Relaxed point defects in KInCr2O8 (R-3)

Each is one defect in a periodic cell, named by the atoms that it adds and removes. Nearby atoms may have rearranged, and its site needn't be the most stable one. Unless it was free, the lattice is the bulk crystal's, which may come from another functional.

O in place of one Cr atom (Cr7In4K4O33, charge +3, atomic moments summing to 2.6 μB), loosely relaxed in r2SCAN:
48
Lattice="-5.1742 -2.9873 7.4141 0 5.9746 7.4141 -5.1742 2.9873 -7.4141" pbc="T T T"
In -7.72 1.434 -3.284
O -6.321 4.221 -3.187
O -5.618 1.427 -2.412
O -3.65 2.776 -2.22
O -4.976 2.57 -1.826
O -5.23 2.842 -0.55
K -2.752 4.528 -0.067
K -5.208 0.014 -0.003
K -7.756 4.309 -0.003
O -7.764 1.327 0.303
O -5.442 6.097 0.36
O -2.386 1.002 0.543
Cr -7.818 1.447 1.895
Cr -2.589 1.639 1.97
Cr -5.229 6.074 1.951
O -1.76 3.011 2.174
O -4.178 1.738 2.279
O -6.995 2.824 2.329
O -4.193 7.299 2.346
O -9.431 1.572 2.356
O -4.578 4.608 2.369
O -7.093 0.128 2.557
O -6.701 6.305 2.677
O -1.731 0.547 3.252
In -5.342 3.06 3.635
In -2.58 7.41 3.699
O -3.464 3.088 4.74
O -5.889 1.422 4.879
O -1.02 4.216 4.895
O -3.231 5.762 4.946
O -6.102 -1.286 5.019
O -8.658 3.073 4.955
O -6.251 4.42 4.977
O -8.579 5.796 5.14
O -3.615 -0.1 5.158
Cr -2.597 4.317 5.384
Cr -5.248 0.046 5.527
Cr -7.805 4.377 5.55
O -2.645 4.153 7.027
O -5.368 0.139 7.116
O -7.746 4.282 7.137
K -10.244 5.955 7.337
O -4.856 3.293 7.707
Cr -4.936 3.177 9.34
O -4.242 1.742 9.787
O -6.517 3.182 9.794
O -4.119 4.447 9.997
In -5.022 0.153 10.905

O in place of one In atom (Cr8In3K4O33, charge +1, atomic moments summing to 1.7 μB), loosely relaxed in r2SCAN:
48
Lattice="-5.1742 -2.9873 7.4141 0 5.9746 7.4141 -5.1742 2.9873 -7.4141" pbc="T T T"
O -3.563 2.826 -2.45
O -6.065 1.699 -2.39
O -5.803 4.401 -2.45
Cr -5.137 2.985 -1.918
O -5.117 3.018 -0.32
K -2.65 4.503 0.045
K -5.212 8.864 0.005
O -2.328 1.489 0.298
O -5.353 5.992 0.318
O -7.565 1.708 0.5
Cr -2.519 1.408 1.904
Cr -5.176 5.939 1.936
Cr -7.662 1.454 2.06
O -4.098 1.349 2.209
O -4.302 4.654 2.301
O -7.066 -0.008 2.419
O -4.398 7.333 2.426
O -1.776 0.019 2.456
O -9.206 1.611 2.523
O -1.791 2.775 2.568
O -6.718 5.828 2.603
O -6.571 2.743 2.774
In -2.709 7.316 3.699
In -7.704 7.402 3.66
O -5.659 2.519 3.778
In -0.04 3.063 3.755
O -6.159 1.563 4.666
O -6.029 -1.194 4.839
O -3.645 0.016 4.797
O -8.553 3.246 4.842
O -3.429 5.735 4.881
O -0.971 4.503 4.999
O -8.558 6.013 5.043
O -3.225 3.029 5.102
O -6.258 4.619 5.14
Cr -5.187 0.122 5.271
Cr -2.562 4.43 5.499
Cr -7.82 4.593 5.53
O -5.21 0.25 6.852
O -7.915 4.479 7.141
O -2.585 4.561 7.119
K -5.087 5.949 7.343
K -2.587 1.577 7.392
O -5.227 3.001 7.705
Cr -5.179 2.962 9.303
O -4.479 1.523 9.762
O -4.271 4.242 9.825
O -6.734 3.052 9.875

O in place of one In atom (Cr8In3K4O33, charge +3, atomic moments summing to 1.7 μB), loosely relaxed in r2SCAN:
48
Lattice="-5.1742 -2.9873 7.4141 0 5.9746 7.4141 -5.1742 2.9873 -7.4141" pbc="T T T"
O -6.07 1.649 -2.475
O -3.586 2.813 -2.515
O -5.816 4.361 -2.376
Cr -5.141 2.896 -1.938
O -5.094 2.839 -0.341
K -7.706 4.397 -0.2
K -10.275 0.101 0.018
O -7.705 1.545 0.428
O -5.224 5.853 0.351
O -2.173 1.886 0.656
Cr -5.309 5.91 1.933
Cr -7.632 1.558 2.006
Cr -2.645 1.469 2.113
O -4.214 1.301 2.159
O -6.744 3.195 2.276
O -6.85 6.114 2.359
O -1.89 0.053 2.502
O -6.961 0.16 2.482
O -4.328 7.072 2.482
O -9.155 1.668 2.553
O -4.767 4.246 2.552
O -5.633 3.341 3.09
O -2.111 2.907 3.189
In -2.705 -1.492 3.773
In -10.194 2.992 4.002
O -2.914 2.923 4.382
O -5.948 1.421 4.798
O -3.642 0.056 4.898
O -3.245 5.786 4.853
O -8.396 3.146 5.022
O -6.146 4.633 5.042
O -8.546 5.904 4.995
O -6.019 -1.238 5.068
O -0.9 4.476 5.218
Cr -2.53 4.394 5.332
Cr -5.21 0.163 5.42
Cr -7.678 4.582 5.55
O -2.969 4.097 6.819
O -5.184 0.427 7.094
O -7.693 4.601 7.159
K -7.842 1.577 7.262
K -5.131 5.869 7.34
O -5.218 2.668 7.708
Cr -5.221 2.836 9.329
O -4.33 4.153 9.748
O -6.787 3.035 9.838
O -4.576 1.455 9.964
In -7.679 4.455 11.131

O in place of one In atom (Cr8In3K4O33, charge -1), loosely relaxed in r2SCAN:
48
Lattice="-5.1742 -2.9873 7.4141 0 5.9746 7.4141 -5.1742 2.9873 -7.4141" pbc="T T T"
O -5.957 4.367 -2.49
O -6.051 1.652 -2.393
O -3.647 2.91 -2.352
Cr -5.233 3.004 -1.891
O -5.291 3.062 -0.29
K -5.081 0.051 0.002
K -2.549 4.388 0.01
O -2.619 1.508 0.231
O -5.101 6.228 0.227
O -7.626 1.478 0.536
Cr -2.651 1.483 1.847
Cr -5.017 6.13 1.838
Cr -7.742 1.542 2.124
O -4.215 4.807 2.204
O -4.177 1.406 2.304
O -1.806 0.127 2.366
O -1.869 2.874 2.398
O -4.185 7.477 2.424
O -9.316 1.623 2.536
O -6.587 6.099 2.463
O -7.04 3.134 2.588
O -7.027 0.227 2.744
O -5.912 3.183 3.462
In -2.516 -1.444 3.596
In -0.243 3.032 3.684
In -2.623 7.389 3.864
O -6.188 3.998 4.566
O -8.357 5.766 4.765
O -3.608 -0.161 4.875
O -6.038 -1.473 5.032
O -8.784 3.114 4.959
O -1.062 4.457 4.992
O -3.482 5.808 4.965
O -3.374 3.096 5.073
O -5.956 1.192 5.217
Cr -7.757 4.337 5.287
Cr -2.661 4.445 5.527
Cr -5.146 -0.14 5.554
O -7.477 4.444 6.849
O -2.653 4.493 7.143
O -4.985 -0.226 7.161
K -2.599 1.608 7.385
K -0.145 5.977 7.4
O -5.21 2.951 7.719
Cr -5.189 2.983 9.32
O -4.27 4.27 9.793
O -4.527 1.554 9.857
O -6.739 3.157 9.853

O in place of one In atom (Cr8In3K4O33, charge -3), loosely relaxed in r2SCAN:
48
Lattice="-5.1742 -2.9873 7.4141 0 5.9746 7.4141 -5.1742 2.9873 -7.4141" pbc="T T T"
O -6.019 1.685 -2.364
O -3.588 2.89 -2.39
O -5.856 4.388 -2.383
Cr -5.15 2.991 -1.861
O -5.143 3.003 -0.254
K -5.084 0.022 0.017
K -0.052 0.024 -0.021
O -7.798 1.461 0.246
O -2.476 1.508 0.288
O -5.352 6.147 0.266
Cr -7.776 1.411 1.869
Cr -2.553 1.443 1.909
Cr -5.139 6.066 1.869
O -4.248 4.782 2.162
O -4.092 1.401 2.304
O -6.94 2.81 2.319
O -7.042 0.022 2.423
O -1.81 0.026 2.434
O -4.302 7.421 2.419
O -9.36 1.548 2.459
O -1.744 2.786 2.53
O -6.669 6.001 2.593
O -6.049 3.19 3.198
In -10.313 2.979 3.708
In -2.602 7.421 3.708
In -7.738 7.454 3.72
O -3.63 -0.065 4.878
O -8.529 3.208 4.867
O -3.354 5.819 4.861
O -6.055 -1.423 4.962
O -0.981 4.387 4.955
O -8.536 5.959 5.015
O -6.011 1.237 5.102
O -3.336 3.107 5.067
O -6.237 4.634 5.359
Cr -5.202 -0.071 5.496
Cr -2.582 4.447 5.47
Cr -7.808 4.557 5.593
O -5.108 -0.104 7.114
O -2.603 4.552 7.088
O -8.034 4.455 7.192
K -2.621 1.498 7.335
K -7.711 1.478 7.4
O -5.179 2.972 7.686
Cr -5.151 2.968 9.291
O -4.423 1.572 9.795
O -6.708 3.039 9.829
O -4.289 4.281 9.8

O in place of one In atom (Cr8In3K4O33, charge -5), loosely relaxed in r2SCAN:
48
Lattice="-5.1742 -2.9873 7.4141 0 5.9746 7.4141 -5.1742 2.9873 -7.4141" pbc="T T T"
In -5.173 5.97 -3.712
O -6.015 1.668 -2.425
O -3.588 2.914 -2.413
O -5.868 4.4 -2.377
Cr -5.16 2.984 -1.88
O -5.145 2.943 -0.268
K -7.757 4.473 -0.007
O -7.797 1.38 0.234
O -2.411 1.555 0.253
O -5.301 5.972 0.286
Cr -2.529 1.436 1.874
Cr -7.84 1.485 1.86
Cr -5.17 5.971 1.91
O -4.079 1.371 2.239
O -7.134 2.853 2.268
O -4.379 4.642 2.329
O -1.781 0.022 2.417
O -9.44 1.526 2.407
O -4.287 7.318 2.42
O -7.042 0.127 2.493
O -1.782 2.806 2.552
O -6.74 5.989 2.563
O -5.169 2.983 3.674
In -7.75 7.462 3.703
O -3.59 -0.027 4.845
O -8.568 3.159 4.864
O -3.304 5.843 4.9
O -6.05 -1.348 4.973
O -5.95 1.327 5.041
O -0.91 4.441 4.998
O -8.558 5.941 4.984
O -3.219 3.118 5.148
O -6.264 4.585 5.173
Cr -5.167 0.001 5.479
Cr -7.815 4.528 5.534
Cr -2.509 4.488 5.544
O -5.055 0.011 7.105
O -7.937 4.419 7.154
O -2.55 4.606 7.168
K -7.751 1.484 7.408
K -5.177 5.972 7.415
K -0.001 5.973 7.409
O -5.193 3.033 7.674
Cr -5.176 2.983 9.286
O -4.474 1.562 9.779
O -6.749 3.054 9.819
O -4.317 4.294 9.837
In -7.757 4.479 11.113

O in place of one In atom (Cr8In3K4O33, charge +2, atomic moments summing to 0.9 μB), loosely relaxed in r2SCAN:
48
Lattice="-5.1742 -2.9873 7.4141 0 5.9746 7.4141 -5.1742 2.9873 -7.4141" pbc="T T T"
O -6.081 1.695 -2.473
O -3.586 2.792 -2.528
O -5.768 4.408 -2.401
Cr -5.131 2.932 -1.945
O -5.077 2.881 -0.348
O -7.679 1.559 0.426
O -5.235 5.812 0.382
O -2.261 1.894 0.634
Cr -7.615 1.536 2.005
Cr -5.321 5.889 1.962
Cr -2.682 1.483 2.108
O -4.248 1.295 2.178
O -6.734 3.166 2.293
O -6.957 0.122 2.433
O -6.857 6.128 2.393
O -1.896 0.078 2.468
O -4.326 7.039 2.508
O -9.141 1.632 2.554
O -4.775 4.227 2.597
O -2.122 2.919 3.178
O -5.655 3.339 3.153
In -2.733 -1.44 3.796
In -10.164 3.032 3.932
O -2.896 2.923 4.391
O -3.633 0.098 4.87
O -6.05 1.332 4.85
O -3.241 5.759 4.875
O -5.987 -1.367 4.965
O -8.401 3.181 5.024
O -8.544 5.926 5.02
O -6.151 4.676 5.085
O -0.867 4.485 5.195
Cr -2.491 4.385 5.344
Cr -5.236 0.078 5.412
Cr -7.689 4.608 5.579
O -2.891 4.099 6.846
O -5.191 0.137 7.023
K -2.668 1.372 7.208
K -7.692 1.585 7.204
O -7.725 4.623 7.187
K -5.126 -2.734 7.384
K -5.101 5.845 7.356
O -5.196 2.873 7.746
Cr -5.214 2.887 9.336
O -6.803 3.004 9.826
O -4.35 4.202 9.834
O -4.543 1.452 9.88
In -7.648 4.432 11.134

O in place of one In atom (Cr8In3K4O33, charge +4, atomic moments summing to 0.9 μB), loosely relaxed in r2SCAN:
48
Lattice="-5.1742 -2.9873 7.4141 0 5.9746 7.4141 -5.1742 2.9873 -7.4141" pbc="T T T"
In -5.094 5.966 -3.473
O -6.098 1.645 -2.478
O -3.603 2.805 -2.521
O -5.822 4.363 -2.39
Cr -5.158 2.894 -1.947
O -5.107 2.846 -0.351
K -2.673 4.512 -0.134
O -5.245 5.862 0.344
O -7.682 1.518 0.412
O -2.218 1.903 0.644
Cr -5.31 5.925 1.925
Cr -7.599 1.537 1.987
Cr -2.661 1.485 2.11
O -4.223 1.275 2.181
O -6.669 3.217 2.23
O -6.847 6.096 2.392
O -6.951 0.133 2.466
O -1.859 0.089 2.483
O -4.332 7.087 2.463
O -9.103 1.691 2.557
O -4.723 4.272 2.597
O -5.539 3.272 2.969
O -2.154 2.933 3.178
In -2.7 -1.437 3.736
O -2.921 2.919 4.385
O -5.957 1.428 4.801
O -3.647 0.056 4.899
O -3.256 5.775 4.864
O -8.453 3.163 5.036
O -8.533 5.879 4.994
O -6.017 -1.233 5.08
O -6.136 4.577 5.141
O -0.896 4.47 5.209
Cr -2.525 4.385 5.335
Cr -5.214 0.171 5.419
Cr -7.736 4.56 5.541
O -2.954 4.089 6.825
O -5.194 0.438 7.102
K -2.549 1.408 7.206
O -7.626 4.557 7.183
K -5.008 5.923 7.354
K -5.232 -2.822 7.487
O -5.237 2.69 7.727
Cr -5.221 2.842 9.342
O -4.321 4.156 9.77
O -6.786 3.038 9.854
O -4.567 1.45 9.964
In -7.675 4.445 11.154

O in place of one In atom (Cr8In3K4O33, charge -2, atomic moments summing to 0.8 μB), loosely relaxed in r2SCAN:
48
Lattice="-5.1742 -2.9873 7.4141 0 5.9746 7.4141 -5.1742 2.9873 -7.4141" pbc="T T T"
O -6.03 1.687 -2.374
O -3.602 2.898 -2.373
O -5.879 4.393 -2.434
Cr -5.176 3.004 -1.874
O -5.207 3.035 -0.268
O -7.715 1.334 0.342
O -2.498 1.485 0.265
O -5.287 6.161 0.272
Cr -7.754 1.413 1.931
Cr -2.549 1.447 1.885
Cr -5.104 6.079 1.876
O -6.899 3.011 2.211
O -4.251 4.773 2.189
O -4.084 1.447 2.305
O -1.81 0.032 2.41
O -4.258 7.435 2.433
O -9.284 1.58 2.462
O -1.702 2.79 2.47
O -7.008 0.112 2.567
O -6.643 6.009 2.567
O -6.014 3.095 3.17
In -7.736 7.453 3.687
In -0.043 3.046 3.756
In -2.623 7.381 3.792
O -3.616 -0.083 4.875
O -8.588 3.178 4.869
O -3.443 5.82 4.935
O -6.05 -1.425 4.979
O -3.349 3.1 5.001
O -1.033 4.453 4.985
O -8.511 5.939 4.979
O -5.97 1.237 5.169
O -6.253 4.53 5.239
Cr -5.171 -0.09 5.523
Cr -2.641 4.438 5.483
Cr -7.811 4.527 5.553
O -5.034 -0.165 7.138
O -2.669 4.461 7.102
O -7.966 4.483 7.162
K -2.619 1.609 7.311
K -0.102 5.943 7.338
K -7.723 1.464 7.408
K -5.065 5.953 7.364
O -5.216 2.951 7.703
Cr -5.175 2.973 9.306
O -4.452 1.573 9.826
O -4.293 4.284 9.783
O -6.727 3.078 9.857

K in place of one O atom (Cr8In4K5O31, charge +1, atomic moments summing to 1.8 μB), loosely relaxed in r2SCAN:
48
Lattice="-5.1742 -2.9873 7.4141 0 5.9746 7.4141 -5.1742 2.9873 -7.4141" pbc="T T T"
Cr -5.169 2.932 -3.329
O -5.789 4.387 -2.596
O -6.107 1.738 -2.489
O -3.651 2.761 -2.516
K -5.18 3.007 -0.148
O -7.734 1.543 0.391
O -2.641 1.492 0.379
O -5.134 5.985 0.406
Cr -7.731 1.437 1.995
Cr -2.559 1.536 1.985
Cr -5.241 6.019 2.01
O -6.998 0.032 2.418
O -1.692 2.863 2.418
O -6.828 6.07 2.421
O -4.132 1.663 2.504
O -6.866 2.751 2.523
O -4.548 4.603 2.532
O -1.78 0.159 2.579
O -9.313 1.421 2.592
O -4.463 7.414 2.632
In -2.665 -1.505 3.806
In -10.307 3.044 3.785
In -2.523 7.405 3.788
In -5.172 2.996 3.854
O -5.984 -1.373 5.039
O -3.636 -0.031 5.04
O -5.942 1.384 5.03
O -3.408 3.118 5.045
O -8.551 3.162 5.048
O -0.985 4.44 5.027
O -6.175 4.459 5.047
O -3.311 5.819 5.022
O -8.545 5.869 5.037
Cr -5.201 -0.009 5.556
Cr -7.757 4.512 5.564
Cr -2.555 4.454 5.552
O -5.204 -0.005 7.161
O -7.756 4.519 7.169
O -2.552 4.466 7.157
K -5.179 -2.977 7.405
K -2.847 1.59 7.377
K -7.547 1.664 7.375
K -5.118 5.71 7.366
O -5.165 2.989 7.802
Cr -5.173 2.982 9.409
O -4.403 1.603 9.915
O -6.755 3.01 9.902
O -4.369 4.336 9.923

K in place of one O atom (Cr8In4K5O31, charge +3), loosely relaxed in r2SCAN:
48
Lattice="-5.1742 -2.9873 7.4141 0 5.9746 7.4141 -5.1742 2.9873 -7.4141" pbc="T T T"
Cr -5.172 2.995 -3.295
O -6.05 1.794 -2.627
O -3.698 2.825 -2.621
O -5.766 4.348 -2.603
K -5.169 2.984 0.19
O -7.781 1.543 0.467
O -2.618 1.453 0.462
O -5.112 5.95 0.461
Cr -7.782 1.402 2.061
Cr -2.494 1.528 2.055
Cr -5.244 6.037 2.054
O -1.618 2.853 2.438
O -6.83 6.133 2.433
O -7.068 -0.013 2.453
O -4.047 1.672 2.601
O -6.888 2.678 2.61
O -4.59 4.632 2.622
O -1.667 0.145 2.68
O -9.398 1.375 2.682
O -4.455 7.446 2.672
In -2.485 7.279 3.701
In -5.176 2.987 3.931
O -6.016 -1.387 4.992
O -3.621 -0.069 5.028
O -5.942 1.349 5.05
O -8.601 3.168 5.04
O -0.974 4.453 4.987
O -8.537 5.899 4.984
O -3.308 5.865 5.041
O -3.382 3.144 5.061
O -6.206 4.458 5.071
Cr -5.203 -0.052 5.543
Cr -7.793 4.531 5.549
Cr -2.532 4.484 5.549
O -5.21 -0.074 7.141
O -2.5 4.487 7.147
O -7.817 4.559 7.147
K -2.862 1.584 7.339
K -7.537 1.69 7.338
K -5.118 5.682 7.344
O -5.169 2.983 7.685
Cr -5.173 2.985 9.284
O -4.331 1.651 9.799
O -6.752 2.928 9.79
O -4.438 4.383 9.794
In -5.069 0.184 11.122
In -2.795 4.483 11.111
K -5.175 2.99 14.791

K in place of one O atom (Cr8In4K5O31, charge +2, atomic moments summing to 0.9 μB), loosely relaxed in r2SCAN:
48
Lattice="-5.1742 -2.9873 7.4141 0 5.9746 7.4141 -5.1742 2.9873 -7.4141" pbc="T T T"
Cr -5.171 2.99 -3.298
O -6.092 1.795 -2.573
O -3.679 2.793 -2.567
O -5.745 4.38 -2.559
K -5.17 2.987 -0.002
O -7.763 1.541 0.431
O -2.621 1.469 0.422
O -5.125 5.941 0.428
Cr -7.754 1.421 2.031
Cr -2.524 1.542 2.022
Cr -5.241 6.004 2.027
O -7.036 0.01 2.445
O -1.655 2.87 2.429
O -6.827 6.092 2.429
O -4.088 1.672 2.549
O -1.717 0.172 2.647
O -6.868 2.715 2.564
O -4.566 4.597 2.577
O -4.455 7.391 2.644
O -9.349 1.404 2.651
In -2.726 -1.492 3.733
In -10.281 3.109 3.742
In -2.52 7.343 3.74
In -5.174 2.986 3.895
O -6.01 -1.384 5.007
O -3.638 -0.054 5.025
O -5.948 1.362 5.04
O -8.58 3.178 5.034
O -0.98 4.449 5.007
O -3.312 5.84 5.035
O -8.535 5.895 5.001
O -3.389 3.128 5.053
O -6.19 4.458 5.059
Cr -5.209 -0.038 5.544
Cr -7.776 4.531 5.55
Cr -2.542 4.469 5.552
O -5.212 -0.05 7.146
O -7.793 4.547 7.151
O -2.523 4.473 7.153
K -2.862 1.583 7.357
K -7.537 1.689 7.351
K -5.121 5.685 7.359
O -5.169 2.982 7.75
Cr -5.173 2.987 9.353
O -4.364 1.635 9.866
O -6.753 2.969 9.853
O -4.405 4.368 9.855
K -5.173 2.988 14.813

K in place of one In atom (Cr8In3K5O32, charge -2), relaxed in r2SCAN:
48
Lattice="-5.1742 -2.9873 7.4141 0 5.9746 7.4141 -5.1742 2.9873 -7.4141" pbc="T T T"
O -6.059 1.688 -2.38
O -3.603 2.848 -2.379
O -5.84 4.394 -2.387
Cr -5.168 2.98 -1.868
O -5.172 2.986 -0.263
K -5.169 0 0.009
K -7.761 4.464 -0.012
O -7.847 1.207 0.265
O -2.313 1.574 0.283
O -5.406 6.202 0.258
Cr -5.154 6.092 1.844
Cr -7.868 1.446 1.858
Cr -2.502 1.418 1.875
O -4.081 1.316 2.147
O -7.161 2.863 2.121
O -4.266 4.775 2.079
O -1.772 0.012 2.414
O -9.445 1.518 2.415
O -4.302 7.421 2.4
O -7.032 0.185 2.592
O -1.824 2.766 2.616
O -6.647 5.979 2.609
In -10.341 2.983 3.708
K -5.165 3.028 3.693
In -7.75 7.453 3.704
O -3.67 -0.038 4.812
O -8.516 3.193 4.811
O -3.319 5.764 4.774
O -6.046 -1.441 4.987
O -0.899 4.451 4.99
O -8.577 5.947 4.995
O -6.047 1.212 5.25
O -3.177 3.096 5.289
O -6.269 4.652 5.306
Cr -5.186 -0.112 5.533
Cr -2.479 4.521 5.536
Cr -7.852 4.547 5.556
O -4.981 -0.199 7.129
O -8.06 4.4 7.146
O -2.514 4.789 7.123
K -5.182 -2.976 7.406
K -7.734 1.48 7.393
O -5.163 2.974 7.67
Cr -5.164 2.978 9.274
O -4.493 1.561 9.793
O -6.727 3.11 9.785
O -4.267 4.267 9.786
In -7.761 4.475 11.107

K in place of one In atom (Cr8In3K5O32, charge -1, atomic moments summing to 0.9 μB), relaxed in r2SCAN:
48
Lattice="-5.1742 -2.9873 7.4141 0 5.9746 7.4141 -5.1742 2.9873 -7.4141" pbc="T T T"
O -6.072 1.694 -2.375
O -3.602 2.833 -2.377
O -5.826 4.403 -2.381
Cr -5.166 2.979 -1.865
O -5.167 2.983 -0.261
K -5.176 0.001 0.015
K -7.762 4.458 -0.016
O -7.856 1.177 0.267
O -2.272 1.578 0.29
O -5.44 6.239 0.267
Cr -7.879 1.443 1.864
Cr -2.49 1.409 1.887
Cr -5.152 6.106 1.857
O -4.071 1.3 2.138
O -7.177 2.864 2.112
O -4.258 4.791 2.069
O -1.758 0.013 2.424
O -9.451 1.508 2.416
O -4.309 7.431 2.41
O -7.027 0.201 2.605
O -1.842 2.764 2.636
O -6.635 5.967 2.632
In -10.339 2.979 3.706
K -5.167 3.029 3.692
In -7.751 7.453 3.709
O -3.68 -0.024 4.793
O -8.5 3.194 4.791
O -3.319 5.752 4.756
O -6.038 -1.452 4.978
O -0.893 4.459 4.985
O -8.59 5.943 4.989
O -6.058 1.197 5.253
O -3.162 3.1 5.297
O -6.28 4.663 5.322
Cr -5.189 -0.123 5.521
Cr -2.466 4.527 5.525
Cr -7.866 4.551 5.547
O -4.96 -0.226 7.121
O -8.108 4.386 7.14
O -2.503 4.827 7.117
K -5.18 -2.971 7.405
K -7.729 1.477 7.394
O -5.161 2.974 7.668
Cr -5.162 2.978 9.272
O -4.508 1.551 9.789
O -6.726 3.129 9.779
O -4.249 4.259 9.781
In -7.756 4.48 11.105

Cr in place of one O atom (Cr9In4K4O31, charge +2, atomic moments summing to 1.9 μB), loosely relaxed in r2SCAN:
48
Lattice="-5.1742 -2.9873 7.4141 0 5.9746 7.4141 -5.1742 2.9873 -7.4141" pbc="T T T"
O -5.758 4.457 -2.598
O -6.167 1.761 -2.477
O -3.641 2.743 -2.503
Cr -5.199 3.014 -2.123
K -0.053 0.052 0.093
O -2.637 1.64 0.281
O -6.72 2.016 0.485
O -5.449 4.817 0.463
Cr -5.425 3.197 1.402
Cr -2.641 1.612 1.879
Cr -7.533 1.494 1.962
Cr -5.34 5.816 1.985
O -9.155 1.799 2.142
O -4.272 7.058 2.202
O -4.269 1.84 2.321
O -7.013 -0.006 2.398
O -2.041 0.172 2.414
O -1.698 2.86 2.408
O -6.877 6.067 2.486
O -4.616 4.393 2.721
O -6.658 2.786 2.77
In -2.597 7.321 3.57
In -2.756 -1.438 3.656
In -5.146 3.015 4.294
O -6.102 -1.402 4.917
O -3.73 -0.028 4.916
O -8.588 3.242 4.906
O -0.888 4.413 4.903
O -3.257 5.772 4.911
O -8.559 5.981 4.991
O -6.058 1.331 5.127
O -3.246 3.049 5.09
O -6.232 4.556 5.229
Cr -5.283 -0.098 5.498
Cr -2.423 4.458 5.487
Cr -7.867 4.59 5.551
O -5.208 -0.189 7.093
O -8.034 4.547 7.143
O -2.376 4.537 7.086
K -2.93 1.485 7.289
K -7.625 1.689 7.377
K -5.023 5.822 7.35
O -5.184 3.037 7.628
Cr -5.173 3.026 9.238
O -4.337 1.696 9.745
O -6.737 2.946 9.764
O -4.427 4.402 9.766
In -5.048 0.096 10.937

Cr in place of one O atom (Cr9In4K4O31, charge +4, atomic moments summing to 3.6 μB), loosely relaxed in r2SCAN:
48
Lattice="-5.1742 -2.9873 7.4141 0 5.9746 7.4141 -5.1742 2.9873 -7.4141" pbc="T T T"
In -2.796 1.654 -3.627
In -5.191 5.821 -3.61
O -5.981 1.626 -2.297
O -3.645 3.033 -2.288
O -6.014 4.379 -2.327
Cr -5.224 3.021 -1.777
O -5.242 3.037 -0.19
K -2.59 4.349 -0.092
K -5.19 0.08 -0.036
K -10.297 0.198 0.328
O -5.072 5.96 0.287
O -7.608 1.448 0.535
O -2.821 1.573 0.529
Cr -5.091 5.991 1.871
Cr -2.677 1.51 2.107
Cr -7.575 1.55 2.118
O -4.306 4.645 2.449
O -6.682 5.99 2.379
O -4.318 7.385 2.4
O -1.903 0.115 2.483
O -6.828 2.932 2.544
O -9.153 1.531 2.628
O -1.754 2.802 2.571
O -6.689 0.188 2.778
O -4.251 1.512 2.834
In -7.486 7.379 3.706
In -5.11 3.297 3.839
Cr -5.161 0.234 4.14
O -3.694 -0.21 4.708
O -6.052 -1.284 4.879
O -5.782 1.474 4.991
O -8.626 3.195 5.034
O -0.855 4.576 4.999
O -8.663 5.939 4.988
O -3.361 3.286 5.103
O -6.266 4.564 5.087
O -3.257 5.962 5.096
Cr -7.841 4.522 5.587
Cr -2.512 4.6 5.606
O -7.866 4.536 7.167
O -2.477 4.593 7.19
K -2.588 1.491 7.352
O -5.302 3.137 7.648
Cr -5.211 2.928 9.209
O -4.588 1.482 9.678
O -6.623 3.084 10.133
O -4.326 4.115 10.121
Cr -5.241 3.156 11.66

Cr in place of one O atom (Cr9In4K4O31, charge -2), loosely relaxed in r2SCAN:
48
Lattice="-5.1742 -2.9873 7.4141 0 5.9746 7.4141 -5.1742 2.9873 -7.4141" pbc="T T T"
In -7.598 1.554 -3.812
In -2.522 1.591 -3.446
O -5.94 1.729 -2.492
O -3.611 3.149 -2.469
O -5.961 4.483 -2.505
Cr -5.193 3.123 -1.948
O -5.197 3.127 -0.342
K -7.633 4.522 -0.152
K -5.326 0.152 -0.014
O -2.819 1.528 0.298
O -7.65 1.702 0.325
O -4.983 5.883 0.401
K -5.183 8.731 0.388
Cr -7.742 1.511 1.921
Cr -2.632 1.547 1.89
Cr -5.032 5.85 2.01
O -7.121 0.036 2.314
O -1.76 2.903 2.3
O -1.784 0.175 2.366
O -9.347 1.562 2.363
O -4.421 4.418 2.539
O -6.629 6.019 2.458
O -4.132 1.521 2.591
O -4.136 7.127 2.576
O -6.901 2.74 2.655
In -5.142 2.867 3.928
O -8.721 5.86 4.658
O -5.868 1.054 4.823
O -3.445 -0.233 5.048
O -8.756 3.215 5.021
O -3.326 3.261 5.022
O -6.252 4.367 4.982
Cr -5.094 -0.421 5.234
O -1.122 5.175 5.264
O -3.539 6.013 5.257
Cr -7.844 4.55 5.464
Cr -2.689 4.665 5.748
O -5.464 -0.792 6.746
O -7.965 4.772 7.046
K -7.624 1.383 7.202
O -2.693 4.51 7.364
O -5.509 3.337 7.628
Cr -5.05 2.989 9.138
O -4.296 1.53 9.337
O -4.354 4.322 10.106
O -6.477 2.855 10.154
In -5.15 0.09 10.953
Cr -5.326 3.351 11.595

Cr in place of one O atom (Cr9In4K4O31, charge +3, atomic moments summing to 4.5 μB), loosely relaxed in r2SCAN:
48
Lattice="-5.1742 -2.9873 7.4141 0 5.9746 7.4141 -5.1742 2.9873 -7.4141" pbc="T T T"
In -2.755 1.605 -3.688
In -5.174 5.893 -3.628
O -5.981 1.633 -2.365
O -3.622 3.001 -2.368
O -5.97 4.387 -2.38
Cr -5.198 3.014 -1.85
O -5.206 3.02 -0.26
K -7.728 4.443 -0.099
K -5.202 0.107 -0.05
K -10.292 0.155 0.31
O -5.074 5.882 0.293
O -7.608 1.471 0.514
O -2.81 1.565 0.521
Cr -5.125 5.938 1.879
Cr -2.661 1.499 2.102
Cr -7.589 1.551 2.106
O -6.73 5.978 2.345
O -4.352 7.332 2.394
O -1.863 0.116 2.475
O -4.376 4.595 2.501
O -9.175 1.559 2.595
O -1.754 2.803 2.563
O -6.836 2.925 2.553
O -6.724 0.195 2.746
O -4.22 1.47 2.836
In -7.533 7.373 3.675
In -5.137 3.205 3.898
Cr -5.088 0.108 4.158
O -3.621 -0.168 4.814
O -6.017 -1.3 4.935
O -5.778 1.397 4.952
O -0.899 4.574 5.032
O -8.651 5.935 4.977
O -8.62 3.191 5.059
O -3.372 3.273 5.138
O -6.263 4.554 5.105
O -3.289 5.96 5.098
Cr -7.844 4.535 5.591
Cr -2.536 4.606 5.625
O -7.894 4.574 7.175
O -2.503 4.615 7.214
K -7.715 1.352 7.282
O -5.343 3.168 7.608
Cr -5.156 3.023 9.177
O -4.554 1.65 9.971
O -6.629 3.153 10.175
O -4.4 4.333 10.216
Cr -5.264 3.138 11.596
